Relaxed structures: I41md TaP(103) on Fm-3m CaF2(111)

3 cells of TaP(103) on 6 of CaF2(111), with [31-1] along [10-1]; the film is strained by +2.9% and −1.0% in the plane and −0.6% along its normal. The learned potential PET-MAD placed the film on the substrate, for up to three pairs of terminations. DFT then relaxed up to 6 Å on each side of the interface, with the rest of the substrate held and the rest of the film rigid, and the same atoms of each slab alone.

The interface (36 Ca, 72 F, 30 P and 30 Ta atoms), relaxed in r2SCAN+rVV10:
168
Lattice="-7.6747 0 0 1.9187 -9.9698 0 0 0 43.2" pbc="T T F"
F -5.752 -9.968 6.509
F -1.914 -9.968 6.509
F -3.833 -6.644 6.509
F 0.004 -6.644 6.509
F -5.752 -3.321 6.509
F -1.914 -3.321 6.509
Ca -3.835 -8.864 7.318
Ca 0.002 -8.864 7.318
Ca -5.754 -5.54 7.318
Ca -1.917 -5.54 7.318
Ca -3.835 -2.217 7.318
Ca 0.002 -2.217 7.318
F -5.752 -7.754 8.109
F -1.914 -7.754 8.109
F -3.833 -4.431 8.109
F 0.004 -4.431 8.109
F -5.752 -1.108 8.109
F -1.914 -1.108 8.109
F -3.837 -8.863 9.651
F 0 -8.863 9.651
F -5.756 -5.539 9.651
F -1.918 -5.539 9.651
F -3.837 -2.216 9.651
F 0 -2.216 9.651
Ca -5.76 -7.755 10.435
Ca -1.922 -7.755 10.435
Ca -3.841 -4.432 10.435
Ca -0.004 -4.432 10.435
Ca -5.76 -1.108 10.435
Ca -1.922 -1.108 10.435
F -3.837 -6.648 11.224
F 0 -6.648 11.224
F -5.756 -3.325 11.224
F -1.919 -3.325 11.224
F -3.837 -0.002 11.224
F 0 -0.002 11.224
F -5.756 -7.754 12.795
F -1.919 -7.754 12.795
F -3.837 -4.431 12.795
F 0 -4.431 12.795
F -5.756 -1.108 12.795
F -1.919 -1.108 12.795
Ca -3.837 -6.646 13.578
Ca 0 -6.646 13.578
Ca -5.756 -3.323 13.578
Ca -1.919 -3.323 13.578
Ca -3.837 0 13.578
Ca 0 0 13.578
F -3.837 -8.862 14.361
F 0 -8.862 14.361
F -5.756 -5.539 14.361
F -1.919 -5.539 14.361
F -3.837 -2.216 14.361
F 0 -2.216 14.361
F -3.837 -6.646 15.928
F 0 -6.646 15.928
F -5.756 -3.323 15.928
F -1.919 -3.323 15.928
F -3.837 0 15.928
F 0 0 15.928
Ca -3.837 -8.862 16.711
Ca 0 -8.862 16.711
Ca -5.756 -5.539 16.711
Ca -1.919 -5.539 16.711
Ca -3.837 -2.216 16.711
Ca 0 -2.216 16.711
F -5.756 -7.754 17.494
F -1.919 -7.754 17.494
F -3.837 -4.431 17.494
F 0 -4.431 17.494
F -5.756 -1.108 17.494
F -1.919 -1.108 17.494
F 0.027 -8.887 19.044
F -5.74 -5.523 19.007
F -3.825 -8.849 19.057
F -1.95 -5.553 19.079
F -3.861 -2.204 19.095
F 0.019 -2.196 19.084
Ca -5.742 -7.764 19.791
Ca -1.888 -7.721 19.829
Ca -1.901 -1.103 19.841
Ca -0.027 -4.489 19.862
Ca -3.864 -4.42 19.851
Ca -5.736 -1.105 19.896
F -1.913 -9.884 20.616
F 0.146 -6.68 20.596
F -1.919 -3.326 20.598
F -5.691 -9.946 20.72
F -3.976 -6.601 20.684
F -5.838 -3.404 20.653
F -1.847 -7.369 22.044
F -1.953 -1.129 22.11
F -0.254 -4.568 22.269
F -3.803 -4.272 22.254
F -5.465 -1.341 22.288
F -4.046 -8.707 22.719
Ca -1.868 -9.76 22.893
Ca -5.893 -3.543 22.941
Ca -3.728 -6.541 22.997
Ca -1.937 -3.203 22.989
Ca -7.568 -0.195 23.049
F 0.376 -8.699 23.057
F -5.822 -5.839 23.17
Ca -0.202 -6.606 23.369
F 0.03 -2.328 23.586
F -2.187 -5.229 24.238
F -3.125 -1.628 24.295
F -1.863 -8.013 24.408
P -4.7 -3.655 25.765
P -5.378 -0.284 25.766
P -4.132 -6.953 25.882
P 0.419 -7.624 26.387
Ta -2.664 -4.95 26.405
P -0.229 -4.251 26.354
Ta -3.311 -1.601 26.395
P -0.871 -0.967 26.373
Ta -2.046 -8.24 26.456
Ta -5.187 -8.923 27.045
Ta -6.451 -2.259 27.011
Ta -5.849 -5.572 27.05
P -2.662 -3.178 28.228
P -1.381 -9.835 28.25
P -2.019 -6.494 28.262
Ta 0.071 -7.773 28.878
P -5.159 -7.168 28.892
Ta -0.57 -4.447 28.86
P -5.799 -3.836 28.88
Ta -1.207 -1.128 28.867
P -6.433 -0.536 28.882
Ta -3.083 -8.456 29.497
Ta -3.724 -5.128 29.494
Ta -4.357 -1.813 29.492
P 0.769 -9.352 30.74
P 0.129 -6.025 30.74
P -0.512 -2.707 30.738
Ta -5.477 -7.311 31.366
P -3.021 -6.711 31.355
Ta -6.117 -3.987 31.366
P -3.661 -3.388 31.355
Ta -6.756 -0.664 31.366
P -4.3 -0.065 31.355
Ta -0.949 -7.993 31.975
Ta -1.588 -4.67 31.975
Ta -2.228 -1.346 31.975
P -4.794 -8.888 33.221
P -5.434 -5.565 33.221
P -6.073 -2.242 33.221
P -0.215 -9.563 33.79
P -0.855 -6.24 33.79
P -1.494 -2.916 33.79
Ta -3.342 -6.838 33.856
Ta -3.982 -3.514 33.856
Ta -4.621 -0.191 33.856
Ta 1.21 -7.51 34.563
Ta 0.57 -4.186 34.563
Ta -0.069 -0.863 34.563
P -2.534 -8.394 35.785
P -3.174 -5.071 35.785
P -3.813 -1.747 35.785
Ta -0.534 -9.703 36.142
Ta -1.173 -6.38 36.142
Ta -1.813 -3.057 36.142
Ta -4.439 -7.064 36.493
Ta -5.078 -3.741 36.493
Ta -5.718 -0.417 36.493
P -5.921 -9.088 36.661
P -6.561 -5.765 36.661
P -7.2 -2.442 36.661

The strained slab of I41md TaP(103) alone (30 P and 30 Ta atoms), relaxed in r2SCAN+rVV10:
60
Lattice="-7.6747 0 0 1.9187 -9.9698 0 0 0 24" pbc="T T F"
P -3.996 -6.904 6.548
P -4.636 -3.581 6.548
P -5.275 -0.258 6.548
P 0.365 -7.609 7.133
P -0.275 -4.286 7.133
P -0.914 -0.963 7.133
Ta -2.076 -8.234 7.336
Ta -2.715 -4.91 7.336
Ta -3.355 -1.587 7.336
Ta -5.207 -8.902 7.757
Ta -5.846 -5.579 7.757
Ta -6.486 -2.256 7.757
P -1.327 -9.796 9.097
P -1.966 -6.472 9.097
P -2.606 -3.149 9.097
P -5.134 -7.151 9.616
P -5.773 -3.828 9.616
P -6.413 -0.505 9.616
Ta 0.116 -7.747 9.663
Ta -0.523 -4.423 9.663
Ta -1.163 -1.1 9.663
Ta -3.059 -8.432 10.262
Ta -3.699 -5.109 10.262
Ta -4.339 -1.785 10.262
P 0.81 -9.325 11.521
P 0.17 -6.001 11.521
P -0.469 -2.678 11.521
Ta -5.443 -7.284 12.133
P -2.987 -6.685 12.122
Ta -6.082 -3.961 12.133
P -3.626 -3.362 12.122
Ta -6.722 -0.638 12.133
P -4.266 -0.039 12.122
Ta -0.914 -7.967 12.742
Ta -1.554 -4.644 12.742
Ta -2.193 -1.32 12.742
P -4.76 -8.862 13.988
P -5.399 -5.539 13.988
P -6.039 -2.216 13.988
P -0.181 -9.537 14.558
Ta -3.308 -6.812 14.624
P -0.82 -6.213 14.558
Ta -3.947 -3.488 14.624
P -1.46 -2.89 14.558
Ta -4.587 -0.165 14.624
Ta 1.244 -7.484 15.331
Ta 0.605 -4.16 15.331
Ta -0.035 -0.837 15.331
P -2.499 -8.368 16.552
P -3.139 -5.045 16.552
P -3.779 -1.721 16.552
Ta -0.499 -9.677 16.909
Ta -1.139 -6.354 16.909
Ta -1.778 -3.031 16.909
Ta -4.404 -7.038 17.261
Ta -5.044 -3.714 17.261
Ta -5.683 -0.391 17.261
P -5.887 -9.062 17.429
P -6.526 -5.739 17.429
P -7.166 -2.416 17.429
